Relaxed structures: Pnma SrCaSn(100) on P63/mmc LiO(0001)

1 cell of SrCaSn(100) on 6 of LiO(0001), with [010] along [01-10]; the film is strained by +4.5% and −3.2% in the plane and −0.3% along its normal. The learned potential PET-MAD placed the film on the substrate, for up to three pairs of terminations. DFT then relaxed up to 6 Å on each side of the interface, with the rest of the substrate held and the rest of the film rigid, and the same atoms of each slab alone.

The interface (12 Ca, 60 Li, 60 O, 12 Sn and 12 Sr atoms), relaxed in r2SCAN+rVV10:
156
Lattice="-4.6507 -2.6851 0 4.6507 -8.0552 0 0 0 57.6" pbc="T T F"
Li 3.07 -5.391 7.246
Li 1.52 -2.706 7.246
Li -0.031 -0.021 7.246
O -0.042 -8.979 7.821
O -1.592 -6.294 7.821
O -3.142 -3.609 7.821
O 1.618 -6.23 7.977
O 0.068 -3.545 7.977
O -1.482 -0.86 7.977
Li 1.644 -9.789 8.507
Li 0.094 -7.104 8.507
Li -1.456 -4.419 8.507
Li 3.018 -7.21 8.728
Li 1.468 -4.525 8.728
Li -0.083 -1.84 8.728
O -0.026 -8.964 9.348
O -1.576 -6.279 9.348
O -3.126 -3.594 9.348
O 1.567 -6.256 9.503
O 0.017 -3.571 9.503
O -1.533 -0.886 9.503
Li -1.541 -8.051 10.521
Li 1.537 -8.062 10.537
Li -3.091 -5.366 10.521
Li -0.013 -5.377 10.537
Li -4.641 -2.681 10.521
Li -1.563 -2.692 10.537
O 0 -7.16 11.641
O 3.1 -7.16 11.641
O -1.55 -4.475 11.641
O 1.55 -4.475 11.641
O -3.1 -1.79 11.641
O 0 -1.79 11.641
Li 0 -8.95 12.411
Li -1.55 -6.265 12.411
Li 1.55 -6.265 12.411
Li -3.1 -3.58 12.411
Li 0 -3.58 12.411
Li -1.55 -0.895 12.411
O 0 -7.16 13.181
O 3.1 -7.16 13.181
O -1.55 -4.475 13.181
O 1.55 -4.475 13.181
O -3.1 -1.79 13.181
O 0 -1.79 13.181
Li 1.55 -8.055 14.301
Li 0 -5.37 14.301
Li 3.1 -5.37 14.301
Li -1.55 -2.685 14.301
Li 1.55 -2.685 14.301
Li 0 0 14.301
O 0 -8.95 15.422
O -1.55 -6.265 15.422
O 1.55 -6.265 15.422
O -3.1 -3.58 15.422
O 0 -3.58 15.422
O -1.55 -0.895 15.422
Li 0 -7.16 16.192
Li 3.1 -7.16 16.192
Li -1.55 -4.475 16.192
Li 1.55 -4.475 16.192
Li -3.1 -1.79 16.192
Li 0 -1.79 16.192
O 0 -8.95 16.962
O -1.55 -6.265 16.962
O 1.55 -6.265 16.962
O -3.1 -3.58 16.962
O 0 -3.58 16.962
O -1.55 -0.895 16.962
Li 1.55 -8.055 18.083
Li 0 -5.37 18.083
Li 3.1 -5.37 18.083
Li -1.55 -2.685 18.083
Li 1.55 -2.685 18.083
Li 0 0 18.083
O 0 -7.16 19.203
O 3.1 -7.16 19.203
O -1.55 -4.475 19.203
O 1.55 -4.475 19.203
O -3.1 -1.79 19.203
O 0 -1.79 19.203
Li 0 -8.95 19.973
Li -1.55 -6.265 19.973
Li 1.55 -6.265 19.973
Li -3.1 -3.58 19.973
Li 0 -3.58 19.973
Li -1.55 -0.895 19.973
O 0.01 -7.172 20.741
O 3.097 -7.163 20.742
O -1.575 -4.475 20.727
O 1.555 -4.487 20.743
O -3.106 -1.805 20.726
O -0.009 -1.777 20.73
Li 1.592 -8.221 21.786
Li -1.495 -8.01 21.784
Li -4.623 -2.714 21.811
Li -0.112 -5.066 21.869
Li -1.427 -2.766 21.946
Li 1.418 -2.72 21.953
O 0 -8.905 22.858
O 3.04 -8.964 22.996
O -1.534 -6.259 23.049
O -3.085 -3.608 23.022
O 0.023 -3.566 23.064
Li 0.051 -7.129 23.538
Li 3.206 -7.208 23.714
Li 1.54 -4.425 23.68
Li -0.03 -1.787 23.703
Li -1.461 -4.407 23.8
Li -3.149 -1.87 23.794
O 1.617 -6.258 24.123
O 0.05 -8.873 24.37
O -3.069 -3.626 24.549
O -1.599 -0.931 24.548
O -1.573 -6.24 24.584
Li 1.484 -7.874 25.203
Li 0.171 -5.622 25.226
Li -1.687 -2.575 25.725
Sr 3.116 -5.614 26.115
O -0.272 -3.975 26.183
Ca 1.351 -2.447 26.258
O 0.715 -6.836 26.758
Sn -0.22 -5.262 27.856
Sn -0.005 -0.072 28.064
Ca 1.49 -8.038 28.475
Sr -1.483 -2.867 29.745
Sr 2.523 -4.543 30.164
Ca 4.378 -7.662 31.178
Sn 1.217 -7.571 31.868
Sn 1.218 -2.203 32.163
Ca -0.291 -4.954 32.841
Sr -2.099 -1.821 33.965
Sr 3.153 -5.541 34.265
Ca 1.342 -2.409 35.388
Sn -0.164 -5.161 36.065
Sn 4.49 -7.845 36.359
Ca 1.346 -7.779 37.034
Sr -1.499 -2.854 38.16
Sr 2.552 -4.508 38.457
Ca 4.362 -7.638 39.584
Sn 1.217 -7.571 40.258
Sn 1.218 -2.203 40.553
Ca -0.291 -4.954 41.231
Sr -2.099 -1.821 42.355
Sr 3.153 -5.541 42.655
Ca 1.342 -2.409 43.778
Sn -0.164 -5.161 44.455
Sn 4.49 -7.845 44.749
Ca 1.345 -7.773 45.36
Sr -1.504 -2.838 46.554
Sr 2.554 -4.502 46.911
Ca 4.327 -7.569 47.962
Sn 1.249 -7.608 48.482
Sn 1.2 -2.158 49.204
Ca -0.159 -5.184 49.704
Sr -2.079 -1.862 50.428

The strained slab of Pnma SrCaSn(100) alone (12 Ca, 12 Sn and 12 Sr atoms), relaxed in r2SCAN+rVV10:
36
Lattice="-4.6507 -2.6851 0 4.6507 -8.0552 0 0 0 38.4" pbc="T T F"
Sr 3.112 -5.491 7.077
Ca 1.216 -2.206 7.8
Sn -0.141 -5.225 8.324
Sn 4.456 -7.818 8.995
Ca 1.386 -7.871 9.53
Sr -1.491 -2.888 10.592
Sr 2.575 -4.56 10.966
Ca 4.377 -7.681 12.134
Sn 1.231 -7.603 12.763
Sn 1.231 -2.236 13.058
Ca -0.277 -4.986 13.736
Sr -2.085 -1.853 14.86
Sr 3.167 -5.573 15.159
Ca 1.355 -2.442 16.283
Sn -0.151 -5.193 16.96
Sn 4.503 -7.877 17.254
Ca 1.359 -7.811 17.929
Sr -1.485 -2.886 19.054
Sr 2.565 -4.54 19.352
Ca 4.376 -7.67 20.478
Sn 1.231 -7.603 21.153
Sn 1.231 -2.236 21.448
Ca -0.277 -4.986 22.126
Sr -2.085 -1.853 23.25
Sr 3.167 -5.573 23.549
Ca 1.355 -2.442 24.673
Sn -0.151 -5.193 25.35
Sn 4.503 -7.877 25.644
Ca 1.359 -7.806 26.255
Sr -1.49 -2.87 27.449
Sr 2.568 -4.534 27.806
Ca 4.341 -7.601 28.856
Sn 1.262 -7.64 29.376
Sn 1.214 -2.19 30.098
Ca -0.145 -5.216 30.599
Sr -2.065 -1.894 31.323
